Relaxed point defects in La2W2O9 (P-1)

Each is one defect in a periodic cell, named by the atoms that it adds and removes. Nearby atoms may have rearranged, and its site needn't be the most stable one. Unless it was free, the lattice is the bulk crystal's, which may come from another functional.

One interstitial Ag atom (AgLa12O54W12, charge +1), loosely relaxed in r2SCAN:
79
Lattice="-6.431 7.2459 -0.0226 -7.8719 -2.4204 -6.8572 -6.8417 -4.8847 6.8555" pbc="T T T"
O -12.782 3.665 -6.218
O -7.587 -1.176 -5.286
La -9.958 -0.664 -5.159
La -13.571 1.331 -5.042
W -12.58 5.029 -5.009
O -11.009 1.663 -4.854
O -15.327 3.098 -4.454
O -5.284 -0.763 -4.009
O -12.269 -0.704 -3.972
O -12.966 4.168 -3.493
O -15.459 0.642 -3.387
O -8.462 0.702 -3.391
O -9.704 -1.659 -2.876
O -13.1 1.728 -2.384
O -6.055 1.709 -2.367
O -10.968 -4.1 -2.006
O -17.851 0.411 -1.959
O -10.337 3.16 -1.973
La -8.446 -3.687 -1.85
W -15.85 -0.233 -1.881
W -8.911 -0.202 -1.935
O -10.829 0.432 -1.877
O -3.75 0.464 -1.889
La -7.778 3.601 -1.861
La -4.911 -1.722 -1.815
La -12.023 -1.76 -1.738
O -14.41 -1.27 -1.573
O -7.437 -1.274 -1.628
W -12.26 -5.219 -1.41
W -11.663 2.094 -1.356
W -4.572 2.098 -1.396
O -13.213 -3.703 -0.674
O -5.541 3.614 -0.669
O -8.648 1.033 -0.571
O -15.678 1.093 -0.637
O -12.581 3.609 -0.625
O -9.853 -1.682 -0.383
O -16.796 -1.58 -0.396
O -9.082 5.75 -0.374
O -12.074 -5.773 0.35
O -11.453 1.515 0.393
O -4.27 1.665 0.388
O -5.25 -0.909 0.475
O -15.622 -3.621 0.631
Ag -7.444 -0.794 0.593
O -7.982 3.668 0.645
O -8.631 -3.66 0.68
O -12.56 -1.225 0.653
W -9.632 -2.176 1.399
W -16.574 -2.11 1.374
W -8.915 5.187 1.379
O -6.667 1.338 1.544
O -13.804 1.151 1.566
La -16.229 1.635 1.746
La -13.388 -3.642 1.836
La -9.196 1.759 1.799
O -17.433 -0.499 1.889
O -10.363 -0.501 1.897
W -12.358 0.122 1.869
W -5.183 0.324 1.886
La -12.768 3.48 1.915
O -10.907 -3.284 2.019
O -3.25 -0.405 1.951
O -10.237 4.089 1.966
O -8.135 -1.826 2.442
O -15.122 -1.741 2.385
O -11.509 1.599 2.864
O -5.689 -0.637 3.306
O -12.742 -0.722 3.39
O -8.241 -4.258 3.454
O -15.893 0.69 4.001
O -8.822 0.729 3.969
O -5.841 -3.136 4.415
O -10.15 -1.677 4.803
W -8.597 -5.08 5.003
La -7.588 -1.259 4.993
La -11.161 0.652 5.097
O -13.574 1.147 5.262
O -8.373 -3.702 6.18

One interstitial Ag atom (AgLa12O54W12, charge +3), loosely relaxed in r2SCAN:
79
Lattice="-6.431 7.2459 -0.0226 -7.8719 -2.4204 -6.8572 -6.8417 -4.8847 6.8555" pbc="T T T"
O -12.766 3.572 -6.122
O -7.562 -1.268 -5.239
La -9.988 -0.754 -5.169
La -13.57 1.307 -4.985
O -10.987 1.606 -4.858
W -12.542 4.972 -4.947
O -15.331 3.15 -4.426
O -12.329 -0.721 -4.086
O -5.257 -0.807 -3.961
O -15.579 0.67 -3.452
O -8.438 0.67 -3.431
O -12.897 4.131 -3.419
O -9.65 -1.64 -2.873
O -9.012 5.516 -2.763
O -6.006 1.645 -2.423
O -13.116 1.676 -2.32
W -16.105 -0.276 -2.058
O -3.631 0.47 -2.11
O -10.349 3.186 -1.987
O -10.896 -4.141 -1.919
La -8.366 -3.593 -1.887
La -11.912 -1.758 -1.927
W -8.798 -0.172 -1.907
O -17.863 0.373 -1.887
La -7.768 3.49 -1.861
O -10.801 0.434 -1.837
La -4.918 -1.695 -1.663
O -7.349 -1.183 -1.589
O -14.43 -1.148 -1.612
W -4.544 1.994 -1.414
W -11.631 2.084 -1.353
W -12.281 -5.126 -1.303
O -8.572 1.223 -0.727
O -12.584 3.612 -0.653
O -13.167 -3.632 -0.639
O -5.492 3.464 -0.587
O -15.693 0.935 -0.536
O -16.792 -1.717 -0.435
O -9.674 -1.557 -0.374
O -2.722 -1.295 -0.229
Ag -14.094 -0.061 0.008
O -4.311 1.266 0.259
O -12.078 -5.786 0.395
O -11.398 1.619 0.44
O -12.491 -1.049 0.554
O -7.975 3.75 0.596
O -15.594 -3.7 0.657
O -8.58 -3.707 0.664
O -5.549 -1.237 0.751
W -9.467 -2.212 1.326
W -16.552 -2.173 1.36
W -8.922 5.223 1.421
O -6.731 1.286 1.472
O -13.757 1.034 1.62
La -9.086 1.766 1.55
O -17.378 -0.526 1.843
La -12.659 3.735 1.816
La -13.379 -3.73 1.91
O -10.848 -3.197 1.949
O -10.314 -0.462 1.884
W -5.349 0.202 1.873
La -16.264 1.663 1.931
O -10.179 4.023 1.969
O -3.401 -0.499 2.142
W -12.073 0.183 2.064
O -15.062 -1.764 2.32
O -8.094 -1.811 2.421
O -11.502 1.655 2.974
O -8.053 -4.376 3.449
O -5.821 -0.546 3.43
O -12.588 -0.765 3.462
O -8.813 0.677 3.886
O -5.781 -3.104 4.457
O -10.127 -1.692 4.895
W -8.527 -5.119 5.01
La -7.645 -1.396 5.046
La -11.222 0.564 5.311
O -13.578 1.041 5.388
O -8.324 -3.679 6.129

One interstitial Ag atom (AgLa12O54W12, charge -1), loosely relaxed in r2SCAN:
79
Lattice="-6.431 7.2459 -0.0226 -7.8719 -2.4204 -6.8572 -6.8417 -4.8847 6.8555" pbc="T T T"
O -12.793 3.756 -6.236
O -7.607 -1.115 -5.316
La -10.02 -0.685 -5.078
W -12.591 5.098 -5.025
La -13.603 1.196 -4.946
O -11.071 1.664 -4.873
O -15.308 3.046 -4.442
O -12.359 -0.809 -3.934
O -12.986 4.27 -3.489
O -15.442 0.538 -3.427
O -8.453 0.705 -3.439
O -9.63 -1.651 -2.889
O -13.115 1.762 -2.441
O -17.809 0.42 -2.053
O -6.118 1.724 -2.109
O -10.954 -4.098 -2.018
O -10.83 0.466 -1.98
O -10.326 3.194 -2.031
La -8.383 -3.612 -1.874
W -15.838 -0.299 -1.897
W -8.802 -0.155 -1.902
La -11.971 -1.779 -1.767
La -4.932 -1.676 -1.789
O -3.737 0.45 -1.77
La -7.794 3.618 -1.823
O -14.42 -1.347 -1.583
O -7.334 -1.149 -1.606
W -12.248 -5.25 -1.475
W -11.633 2.089 -1.435
W -4.608 2.219 -1.184
O -13.282 -3.755 -0.769
O -15.628 1.061 -0.691
O -8.668 1.178 -0.663
O -12.563 3.635 -0.724
O -5.6 3.719 -0.561
O -9.701 -1.448 -0.452
O -16.843 -1.436 -0.357
O -9.068 5.629 -0.376
O -12.105 -5.851 0.255
O -11.476 1.559 0.332
O -12.63 -1.128 0.548
O -4.333 1.503 0.505
O -8.46 -3.663 0.63
O -15.709 -3.593 0.562
O -5.441 -1.15 0.602
O -7.966 3.581 0.69
O -10.924 -3.419 1.075
W -9.473 -2.145 1.257
W -16.642 -2.09 1.352
W -8.907 5.126 1.395
La -13.523 -3.614 1.592
O -13.793 1.197 1.642
O -6.762 1.151 1.557
La -16.168 1.595 1.626
O -10.406 -0.512 1.835
W -12.324 0.124 1.848
La -9.179 1.65 1.752
La -12.742 3.559 1.808
O -17.467 -0.482 1.95
W -5.299 0.152 1.867
O -3.281 -0.495 1.958
O -10.215 4.014 1.973
O -15.154 -1.734 2.308
O -8.036 -1.721 2.287
O -12.117 -5.537 2.763
O -11.478 1.592 2.827
Ag -11.047 -3.118 3.189
O -12.69 -0.81 3.345
O -5.677 -0.744 3.369
O -8.286 -4.112 3.51
O -15.932 0.739 3.963
O -8.843 0.661 3.997
O -5.826 -3.226 4.37
La -7.636 -1.375 4.873
W -8.644 -5.064 5.003
La -11.205 0.719 5.112
O -13.604 1.111 5.169
O -10.055 -1.491 5.385
O -8.359 -3.805 6.293

One interstitial Ag atom (AgLa12O54W12, atomic moments summing to 0.9 μB), loosely relaxed in r2SCAN:
79
Lattice="-6.431 7.2459 -0.0226 -7.8719 -2.4204 -6.8572 -6.8417 -4.8847 6.8555" pbc="T T T"
O -12.769 3.674 -6.247
O -7.585 -1.189 -5.291
La -9.953 -0.655 -5.119
La -13.577 1.331 -5.022
W -12.571 5.022 -5.021
O -11.019 1.671 -4.862
O -15.323 3.098 -4.459
O -5.29 -0.767 -4.012
O -12.274 -0.699 -3.968
O -12.949 4.136 -3.516
O -15.472 0.642 -3.388
O -8.451 0.671 -3.4
O -9.702 -1.683 -2.866
O -6.06 1.714 -2.356
O -13.146 1.725 -2.346
O -10.967 -4.105 -2.005
O -17.854 0.408 -1.964
O -10.817 0.468 -1.97
W -15.851 -0.239 -1.881
W -8.925 -0.217 -1.908
O -3.757 0.469 -1.882
O -10.309 3.187 -1.917
La -7.784 3.616 -1.874
La -8.412 -3.671 -1.806
La -4.919 -1.743 -1.816
La -12.004 -1.753 -1.732
O -14.407 -1.277 -1.588
O -7.404 -1.273 -1.648
W -12.262 -5.218 -1.41
W -11.66 2.085 -1.368
W -4.577 2.101 -1.385
O -13.213 -3.704 -0.675
O -5.541 3.62 -0.659
O -8.657 1.019 -0.552
O -15.684 1.064 -0.619
O -12.585 3.651 -0.63
O -9.851 -1.657 -0.392
O -16.795 -1.58 -0.399
O -9.075 5.752 -0.372
O -12.072 -5.781 0.346
O -11.473 1.506 0.392
O -4.269 1.674 0.399
O -5.238 -0.877 0.456
O -15.629 -3.627 0.623
O -12.549 -1.205 0.634
Ag -7.428 -0.848 0.578
O -7.98 3.667 0.647
O -8.626 -3.682 0.681
W -9.657 -2.169 1.404
W -16.572 -2.115 1.367
W -8.913 5.186 1.379
O -6.67 1.34 1.549
O -13.821 1.153 1.602
La -16.221 1.65 1.746
La -9.21 1.748 1.79
La -13.402 -3.659 1.863
O -17.423 -0.5 1.888
W -12.343 0.131 1.859
W -5.184 0.328 1.881
La -12.801 3.468 1.872
O -10.938 -3.295 1.985
O -10.36 -0.49 1.954
O -3.249 -0.403 1.953
O -10.239 4.095 1.961
O -15.12 -1.751 2.383
O -8.11 -1.821 2.425
O -11.507 1.618 2.859
O -5.678 -0.639 3.302
O -12.73 -0.719 3.398
O -8.261 -4.227 3.471
O -15.891 0.701 4
O -8.82 0.721 3.971
O -5.844 -3.134 4.414
O -10.145 -1.681 4.816
W -8.602 -5.071 5.009
La -7.585 -1.266 4.964
La -11.167 0.644 5.069
O -13.573 1.159 5.254
O -8.38 -3.712 6.207

One interstitial Ag atom (AgLa12O54W12, charge +2, atomic moments summing to 0.9 μB), loosely relaxed in r2SCAN:
79
Lattice="-6.431 7.2459 -0.0226 -7.8719 -2.4204 -6.8572 -6.8417 -4.8847 6.8555" pbc="T T T"
O -12.753 3.609 -6.15
O -7.567 -1.251 -5.239
La -9.991 -0.732 -5.138
La -13.569 1.271 -4.996
W -12.545 4.988 -4.957
O -10.994 1.623 -4.846
O -15.324 3.115 -4.429
O -5.259 -0.79 -3.964
O -12.329 -0.747 -4.047
O -15.557 0.644 -3.45
O -8.432 0.659 -3.417
O -12.905 4.132 -3.436
O -9.647 -1.663 -2.865
O -9.006 5.541 -2.805
O -6.014 1.679 -2.423
O -13.117 1.663 -2.334
O -10.925 -4.133 -1.96
W -16.039 -0.271 -2.019
O -3.68 0.453 -2.027
O -10.342 3.165 -2.006
La -8.383 -3.621 -1.86
La -11.923 -1.784 -1.885
W -8.791 -0.196 -1.895
O -17.887 0.371 -1.892
O -10.803 0.418 -1.859
La -7.774 3.522 -1.857
La -4.906 -1.728 -1.701
O -14.465 -1.258 -1.684
O -7.335 -1.201 -1.591
W -4.555 2.02 -1.405
W -11.626 2.063 -1.373
W -12.268 -5.174 -1.334
O -13.175 -3.661 -0.65
O -8.584 1.182 -0.7
O -12.577 3.587 -0.655
O -15.761 1.044 -0.617
O -5.507 3.506 -0.607
O -16.785 -1.675 -0.407
O -9.671 -1.574 -0.377
O -9.14 5.845 -0.301
Ag -14.091 -0.048 0.005
O -4.327 1.37 0.308
O -12.077 -5.76 0.405
O -11.396 1.581 0.411
O -12.417 -1.136 0.625
O -7.962 3.707 0.613
O -15.602 -3.678 0.658
O -8.574 -3.675 0.678
O -5.517 -1.206 0.691
W -16.553 -2.156 1.376
W -9.482 -2.161 1.361
W -8.912 5.193 1.412
O -6.739 1.247 1.507
La -9.114 1.734 1.611
O -13.714 1.168 1.689
La -12.696 3.693 1.829
La -13.366 -3.715 1.886
O -17.376 -0.51 1.862
O -10.292 -0.462 1.9
W -5.326 0.189 1.864
La -16.257 1.693 1.891
O -10.823 -3.202 1.991
W -12.142 0.18 2.025
O -10.186 4.029 1.98
O -3.355 -0.486 2.058
O -15.062 -1.756 2.338
O -8.066 -1.789 2.418
O -11.42 1.621 2.935
O -5.755 -0.627 3.396
O -8.122 -4.289 3.49
O -12.625 -0.733 3.457
O -8.887 0.707 3.927
O -5.81 -3.127 4.466
O -10.124 -1.699 4.885
W -8.55 -5.106 5.021
La -7.61 -1.364 5.03
La -11.196 0.597 5.253
O -13.57 1.083 5.359
O -8.359 -3.709 6.19

One interstitial Cu atom (CuLa12O54W12, charge +1), loosely relaxed in r2SCAN:
79
Lattice="-6.431 7.2459 -0.0226 -7.8719 -2.4204 -6.8572 -6.8417 -4.8847 6.8555" pbc="T T T"
O -12.777 3.643 -6.201
O -7.568 -1.175 -5.327
La -9.953 -0.698 -5.128
La -13.563 1.286 -5.057
W -12.576 5.026 -5.016
O -11.002 1.632 -4.847
O -15.332 3.07 -4.47
O -12.289 -0.751 -3.983
O -5.279 -0.756 -4.019
O -12.989 4.212 -3.476
O -15.43 0.603 -3.388
O -8.369 0.626 -3.342
O -9.635 -1.704 -2.886
O -13.063 1.711 -2.414
O -6.04 1.701 -2.37
O -10.96 -4.129 -2.024
O -17.828 0.386 -1.977
O -10.317 3.14 -1.991
La -8.44 -3.727 -1.861
W -15.838 -0.265 -1.884
W -8.893 -0.229 -1.881
O -10.796 0.397 -1.913
O -3.749 0.445 -1.881
La -7.771 3.618 -1.863
La -12.026 -1.793 -1.771
La -4.902 -1.74 -1.845
O -14.408 -1.319 -1.567
W -12.245 -5.248 -1.414
O -7.46 -1.329 -1.391
W -11.638 2.07 -1.371
W -4.565 2.083 -1.395
O -13.2 -3.74 -0.678
O -5.525 3.613 -0.68
O -8.655 1.015 -0.554
O -15.652 1.064 -0.647
O -12.544 3.568 -0.626
O -9.922 -1.7 -0.42
O -16.796 -1.584 -0.378
O -9.069 5.687 -0.415
O -12.04 -5.817 0.338
O -5.349 -0.918 0.427
O -11.44 1.456 0.369
O -4.295 1.647 0.393
Cu -7.258 -1.159 0.535
O -8.619 -3.697 0.643
O -15.616 -3.634 0.635
O -12.573 -1.244 0.646
O -7.961 3.633 0.633
W -9.586 -2.167 1.323
W -16.574 -2.13 1.387
W -8.91 5.15 1.355
O -6.703 1.28 1.533
O -13.791 1.137 1.595
La -16.225 1.642 1.72
La -13.364 -3.63 1.845
La -9.158 1.691 1.781
O -17.43 -0.519 1.917
O -10.35 -0.531 1.89
O -3.277 -0.449 1.886
W -12.343 0.094 1.863
W -5.228 0.285 1.865
La -12.736 3.423 1.919
O -10.228 4.048 1.939
O -10.857 -3.281 1.979
O -7.999 -1.711 2.211
O -15.125 -1.782 2.412
O -11.479 1.567 2.855
O -5.675 -0.685 3.302
O -12.72 -0.753 3.384
O -8.254 -4.164 3.467
O -15.875 0.713 3.966
O -8.809 0.685 3.984
O -5.828 -3.176 4.417
O -10.126 -1.704 4.805
W -8.592 -5.069 4.983
La -7.571 -1.286 4.995
La -11.145 0.635 5.095
O -13.559 1.166 5.217
O -8.387 -3.741 6.215

One interstitial Cu atom (CuLa12O54W12, charge +3), loosely relaxed in r2SCAN:
79
Lattice="-6.431 7.2459 -0.0226 -7.8719 -2.4204 -6.8572 -6.8417 -4.8847 6.8555" pbc="T T T"
O -7.569 -1.379 -5.382
La -13.586 1.124 -4.955
La -10.02 -0.722 -4.942
O -11.067 1.681 -4.944
W -12.319 5.076 -4.86
O -15.261 3.102 -4.569
O -12.293 -0.826 -3.983
O -5.34 -0.705 -3.892
O -12.846 4.117 -3.473
O -8.24 0.483 -3.443
O -15.481 0.665 -3.439
O -9.616 -1.74 -2.771
O -13.045 1.634 -2.442
O -5.954 1.764 -2.416
O -10.669 0.461 -2.126
O -10.957 -4.055 -1.996
O -10.329 3.184 -2.006
W -8.721 -0.251 -1.88
W -15.839 -0.179 -1.915
O -17.836 0.442 -1.85
O -3.701 0.428 -1.863
La -14.81 3.478 -1.885
La -7.844 3.448 -1.815
La -11.957 -1.695 -1.69
La -4.982 -1.804 -1.572
O -14.388 -1.193 -1.608
O -7.339 -1.329 -1.47
W -11.58 1.986 -1.438
W -12.231 -5.159 -1.35
W -4.587 2.172 -1.316
O -8.521 1.185 -0.754
O -13.189 -3.621 -0.657
O -15.613 1.208 -0.726
O -5.481 3.657 -0.65
O -12.53 3.469 -0.629
O -9.121 5.547 -0.463
O -16.723 -1.55 -0.391
O -1.501 0.896 -0.442
O -9.758 -1.322 -0.257
Cu -21.129 -0.053 -0.021
O -11.355 1.276 0.242
O -19.609 -0.938 0.423
O -4.385 1.507 0.38
O -11.987 -5.589 0.451
O -15.631 -3.702 0.638
O -8.582 -3.515 0.612
O -7.922 3.575 0.643
O -5.496 -1.254 0.709
O -12.59 -1.233 0.74
W -16.523 -2.216 1.304
W -8.879 5.11 1.336
W -9.531 -2.033 1.424
O -13.771 1.282 1.456
O -6.72 1.146 1.594
La -16.128 1.754 1.555
La -9.153 1.651 1.674
La -13.269 -3.499 1.8
O -3.272 -0.487 1.839
La -6.3 -3.523 1.867
O -17.411 -0.474 1.851
W -5.269 0.13 1.902
W -12.389 0.205 1.865
O -10.781 -3.23 1.992
O -10.156 4.01 1.982
O -10.442 -0.506 2.111
O -15.158 -1.809 2.404
O -8.067 -1.683 2.429
O -11.494 1.694 2.757
O -5.632 -0.717 3.423
O -12.869 -0.527 3.429
O -8.269 -4.165 3.454
O -15.774 0.658 3.88
O -8.818 0.778 3.97
O -5.851 -3.151 4.558
W -8.793 -5.123 4.844
O -10.044 -1.725 4.931
La -7.525 -1.177 4.945
La -11.09 0.678 4.932
O -13.542 1.335 5.363

One interstitial Cu atom (CuLa12O54W12, charge -1), loosely relaxed in r2SCAN:
79
Lattice="-6.431 7.2459 -0.0226 -7.8719 -2.4204 -6.8572 -6.8417 -4.8847 6.8555" pbc="T T T"
O -12.746 3.805 -6.296
O -7.56 -1.119 -5.309
La -9.987 -0.687 -5.095
La -13.593 1.173 -4.971
W -12.547 5.091 -5.032
O -11.038 1.653 -4.886
O -15.281 3.046 -4.478
O -12.319 -0.788 -3.971
O -5.266 -0.692 -4.021
O -12.933 4.208 -3.522
O -15.457 0.58 -3.387
O -8.45 0.666 -3.44
O -9.635 -1.67 -2.912
O -13.104 1.742 -2.43
O -6.234 1.682 -2.174
O -10.918 -4.103 -1.994
O -17.82 0.405 -1.963
O -10.813 0.461 -2.008
O -10.307 3.197 -2.006
La -8.363 -3.627 -1.915
W -15.839 -0.304 -1.877
W -8.805 -0.196 -1.899
O -3.717 0.49 -1.867
La -11.968 -1.766 -1.792
La -4.923 -1.684 -1.781
La -7.808 3.719 -1.849
O -14.398 -1.343 -1.585
O -7.33 -1.205 -1.626
W -12.215 -5.225 -1.41
W -11.615 2.072 -1.436
W -4.75 2.098 -1.265
O -13.188 -3.723 -0.661
O -12.548 3.621 -0.707
O -15.637 0.98 -0.61
O -8.669 1.089 -0.621
O -5.538 3.716 -0.567
O -9.711 -1.511 -0.48
O -16.804 -1.571 -0.379
O -9.041 5.69 -0.384
O -12 -5.761 0.348
O -11.464 1.516 0.325
O -8.543 -3.742 0.538
O -4.376 1.491 0.457
O -15.615 -3.612 0.626
O -12.575 -1.194 0.589
O -5.412 -1.123 0.587
O -7.963 3.589 0.653
W -9.334 -2.126 1.236
W -16.585 -2.113 1.377
W -8.894 5.138 1.379
O -13.763 1.161 1.634
O -6.755 1.164 1.6
La -16.165 1.649 1.704
La -9.161 1.651 1.748
La -13.386 -3.611 1.817
O -10.787 -3.287 1.797
W -12.288 0.1 1.843
La -12.705 3.502 1.791
O -17.41 -0.492 1.91
O -10.373 -0.526 1.855
W -5.277 0.162 1.867
O -10.207 4.018 1.948
O -3.262 -0.492 1.964
O -7.853 -1.708 2.153
O -15.121 -1.748 2.382
O -11.452 1.596 2.821
O -8.255 -4.117 3.445
Cu -10.472 -2.444 3.408
O -12.682 -0.783 3.383
O -5.623 -0.708 3.404
O -15.903 0.743 3.975
O -8.825 0.661 3.992
O -5.808 -3.171 4.443
W -8.639 -5.008 4.98
O -10.143 -1.624 5.025
La -7.538 -1.317 4.998
La -11.192 0.684 5.096
O -13.593 1.184 5.168
O -8.351 -3.707 6.23

One interstitial Cu atom (CuLa12O54W12, atomic moments summing to 0.9 μB), loosely relaxed in r2SCAN:
79
Lattice="-6.431 7.2459 -0.0226 -7.8719 -2.4204 -6.8572 -6.8417 -4.8847 6.8555" pbc="T T T"
O -12.768 3.649 -6.224
O -7.569 -1.188 -5.327
La -9.949 -0.686 -5.094
La -13.572 1.288 -5.036
W -12.57 5.019 -5.025
O -11.011 1.638 -4.855
O -15.327 3.066 -4.47
O -5.283 -0.763 -4.021
O -12.295 -0.746 -3.977
O -12.971 4.182 -3.495
O -15.443 0.59 -3.396
O -8.377 0.605 -3.353
O -9.64 -1.721 -2.879
O -13.113 1.711 -2.38
O -6.044 1.701 -2.361
O -10.958 -4.133 -2.017
O -17.831 0.38 -1.983
O -10.793 0.435 -2.003
W -15.839 -0.277 -1.885
W -8.908 -0.245 -1.86
O -3.753 0.45 -1.878
O -10.291 3.167 -1.94
La -7.774 3.631 -1.88
La -8.405 -3.71 -1.818
La -12.008 -1.788 -1.759
La -4.906 -1.756 -1.837
O -14.405 -1.326 -1.575
W -12.245 -5.251 -1.416
O -7.408 -1.31 -1.433
W -11.634 2.058 -1.389
W -4.57 2.085 -1.384
O -13.201 -3.745 -0.675
O -5.524 3.615 -0.667
O -15.66 1.039 -0.638
O -12.549 3.612 -0.642
O -8.675 1.001 -0.534
O -9.898 -1.669 -0.434
O -16.795 -1.588 -0.381
O -9.063 5.705 -0.406
O -12.041 -5.827 0.333
O -5.341 -0.925 0.444
O -11.47 1.458 0.367
O -4.297 1.64 0.4
Cu -7.264 -1.162 0.497
O -8.603 -3.729 0.644
O -15.619 -3.64 0.631
O -12.571 -1.232 0.631
O -7.962 3.635 0.631
W -9.587 -2.159 1.335
W -16.572 -2.135 1.381
W -8.908 5.153 1.357
O -6.703 1.277 1.538
O -13.808 1.136 1.633
La -16.215 1.651 1.717
La -9.176 1.684 1.78
La -13.371 -3.648 1.869
O -10.879 -3.298 1.926
O -17.422 -0.522 1.915
O -10.358 -0.53 1.942
O -3.274 -0.444 1.901
W -12.329 0.096 1.855
W -5.229 0.283 1.871
La -12.763 3.415 1.86
O -10.227 4.051 1.935
O -7.969 -1.704 2.188
O -15.123 -1.786 2.408
O -11.476 1.583 2.846
O -5.667 -0.678 3.316
O -12.716 -0.746 3.399
O -8.265 -4.132 3.481
O -15.868 0.723 3.97
O -8.808 0.672 3.985
O -5.828 -3.171 4.413
O -10.123 -1.708 4.819
W -8.595 -5.054 4.986
La -7.564 -1.305 4.98
La -11.151 0.625 5.069
O -13.558 1.182 5.217
O -8.39 -3.736 6.23

One interstitial Cu atom (CuLa12O54W12, charge +2, atomic moments summing to 1 μB), loosely relaxed in r2SCAN:
79
Lattice="-6.431 7.2459 -0.0226 -7.8719 -2.4204 -6.8572 -6.8417 -4.8847 6.8555" pbc="T T T"
O -12.796 3.637 -6.166
O -7.577 -1.146 -5.351
La -9.952 -0.666 -5.226
La -13.532 1.3 -5.053
W -12.601 5.041 -5.004
O -11.018 1.627 -4.867
O -15.358 3.057 -4.463
O -5.294 -0.723 -4.049
O -12.34 -0.764 -3.937
O -13.042 4.252 -3.46
O -15.37 0.518 -3.426
O -8.478 0.672 -3.402
O -9.64 -1.714 -2.927
O -13.055 1.713 -2.424
O -6.077 1.695 -2.327
O -17.781 0.417 -2.062
O -10.965 -4.102 -1.992
W -8.975 -0.26 -1.981
O -10.299 3.13 -1.966
La -4.904 -1.739 -1.866
W -15.815 -0.269 -1.883
O -10.804 0.393 -1.889
O -3.767 0.455 -1.857
La -7.768 3.661 -1.902
La -8.45 -3.774 -1.811
La -12.033 -1.809 -1.635
O -14.409 -1.331 -1.511
O -7.392 -1.176 -1.515
W -12.233 -5.266 -1.413
W -11.653 2.095 -1.356
W -4.585 2.1 -1.374
O -15.619 1.133 -0.718
O -12.563 3.593 -0.665
O -5.542 3.631 -0.667
O -13.184 -3.774 -0.625
O -8.634 0.937 -0.504
O -9.784 -1.701 -0.418
O -9.083 5.705 -0.404
O -16.818 -1.446 -0.309
Cu -7.055 -0.031 0
O -12.01 -5.918 0.3
O -11.457 1.484 0.37
O -4.336 1.65 0.414
O -5.48 -1.003 0.506
O -15.642 -3.585 0.621
O -7.981 3.598 0.635
O -8.569 -3.68 0.662
O -12.566 -1.253 0.682
W -8.889 5.098 1.326
W -9.531 -2.152 1.368
W -16.593 -2.092 1.406
O -6.722 1.114 1.516
O -13.801 1.135 1.581
La -16.226 1.635 1.696
La -13.373 -3.594 1.855
O -10.35 -0.507 1.854
O -3.305 -0.445 1.876
W -12.35 0.118 1.882
La -9.208 1.688 1.86
La -12.773 3.542 1.873
O -10.242 4.065 1.938
O -10.807 -3.257 2.013
O -17.475 -0.528 2.031
W -5.14 0.204 1.977
O -8.038 -1.741 2.319
O -15.132 -1.741 2.417
O -11.497 1.584 2.858
O -8.243 -4.196 3.447
O -12.716 -0.735 3.404
O -5.629 -0.727 3.401
O -15.889 0.729 3.967
O -8.818 0.669 4.042
O -5.823 -3.195 4.433
O -10.15 -1.68 4.837
W -8.606 -5.052 4.968
La -7.583 -1.342 4.996
La -11.16 0.675 5.13
O -13.583 1.181 5.242
O -8.392 -3.681 6.168

One interstitial C atom (CLa12O54W12, charge +2), loosely relaxed in r2SCAN:
79
Lattice="-6.431 7.2459 -0.0226 -7.8719 -2.4204 -6.8572 -6.8417 -4.8847 6.8555" pbc="T T T"
O -12.793 3.633 -6.145
O -7.537 -1.124 -5.377
La -9.903 -0.715 -5.168
La -13.585 1.406 -5.074
W -12.566 5.074 -5.023
O -11.021 1.616 -4.881
O -15.429 3.179 -4.532
O -12.34 -0.722 -3.9
O -15.423 0.659 -3.4
O -13.033 4.34 -3.447
O -8.353 0.628 -3.319
O -9.478 -1.713 -2.952
O -6.008 1.716 -2.394
O -13.086 1.771 -2.445
O -10.991 -4.092 -2.042
La -4.831 -1.733 -1.956
O -17.829 0.404 -2.003
O -10.833 0.415 -2.034
O -10.313 3.129 -2.049
La -8.524 -3.74 -1.879
W -15.831 -0.209 -1.89
W -9.072 -0.134 -1.879
O -3.728 0.452 -1.912
La -7.76 3.559 -1.91
La -12.022 -1.804 -1.616
O -14.388 -1.214 -1.514
W -12.247 -5.246 -1.409
W -4.564 2.075 -1.366
W -11.692 2.167 -1.382
O -7.317 -1.12 -1.135
O -15.679 1.182 -0.696
O -12.502 3.662 -0.681
O -13.181 -3.74 -0.632
O -8.666 1.106 -0.613
O -5.536 3.588 -0.647
O -9.789 -1.617 -0.527
O -9.181 5.679 -0.447
O -16.782 -1.531 -0.337
C -7.275 -1.188 0.156
O -12.011 -5.858 0.321
O -11.448 1.44 0.282
O -4.364 1.535 0.399
O -8.422 -3.627 0.606
O -6.046 -1.135 0.631
O -7.988 3.661 0.621
O -15.617 -3.626 0.678
O -12.544 -1.301 0.706
W -9.307 -2.059 1.319
W -8.962 5.127 1.301
W -16.58 -2.114 1.409
O -13.75 1.102 1.552
O -6.731 1.302 1.551
La -16.181 1.701 1.69
O -10.669 -3.193 1.805
O -10.265 -0.476 1.783
O -3.525 -0.508 1.773
La -9.151 1.704 1.789
La -13.3 -3.553 1.855
W -12.294 0.101 1.867
O -10.262 4.026 1.92
O -17.443 -0.509 1.976
W -5.266 0.38 2.01
La -12.742 3.501 1.96
O -15.121 -1.768 2.43
O -8.093 -1.888 2.649
O -12.086 -5.581 2.807
O -11.451 1.574 2.832
O -12.664 -0.732 3.398
O -5.719 -0.594 3.423
O -8.169 -4.327 3.457
O -15.869 0.682 3.945
O -8.788 0.727 4.011
O -5.834 -3.165 4.439
O -10.125 -1.672 4.914
W -8.582 -5.121 4.992
La -7.598 -1.267 5.042
La -11.148 0.648 5.112
O -13.587 1.082 5.311
O -8.383 -3.767 6.207
